Relaxed crystal structures

Cu3Ti2Ta2O12 (C2/m), relaxed in r2SCAN+U:
{"group": "C2/m", "cell": {"a": 10.477, "b": 7.45, "c": 7.443, "beta": 134.71}, "sites": [["Cu", "2a", 0, 0, 0], ["Cu", "2b", 0, 0.5, 0], ["Cu", "2c", 0, 0, 0.5], ["Ti", "4e", 0.25, 0.25, 0], ["Ta", "4f", 0.25, 0.25, 0.5], ["O", "4i", 0.3146, 0, 0.0025], ["O", "4i", 0.3191, 0, 0.629], ["O", "8j", 0.0001, 0.1889, 0.6833], ["O", "8j", 0.189, 0.1833, 0.1889]]}

CuO (P4/mbm), relaxed in r2SCAN+U:
{"group": "P4/mbm", "cell": {"a": 5.288, "c": 2.916}, "sites": [["Cu", "2a", 0, 0, 0], ["Cu", "2c", 0, 0.5, 0.5], ["O", "4g", 0.1751, 0.6751, 0]]}

CuO (Cccm), relaxed in HSEsol:
{"group": "Cccm", "cell": {"a": 2.918, "b": 5.055, "c": 15.486}, "sites": [["Cu", "4d", 0, 0.5, 0], ["Cu", "8k", 0.25, 0.25, 0.1667], ["O", "4a", 0, 0, 0.25], ["O", "8i", 0, 0, 0.0834]]}

CuTiO3 (Cc), relaxed in r2SCAN+U:
{"group": "Cc", "cell": {"a": 8.9, "b": 5.003, "c": 5.62, "beta": 124.85}, "sites": [["Cu", "4a", 0.289, 0.7512, 0.866], ["Ti", "4a", -0.0042, 0.7539, -0.0073], ["O", "4a", 0.9045, 0.9609, 0.1576], ["O", "4a", 0.0407, 0.4276, 0.1833], ["O", "4a", 0.2307, 0.8965, 0.1959]]}

CuO (R-3c), relaxed in r2SCAN+U:
{"group": "R-3c", "cell": {"a": 8.776, "c": 6.938}, "sites": [["Cu", "18d", 0.5, 0, 0], ["O", "18e", 0.4051, 0, 0.25]]}
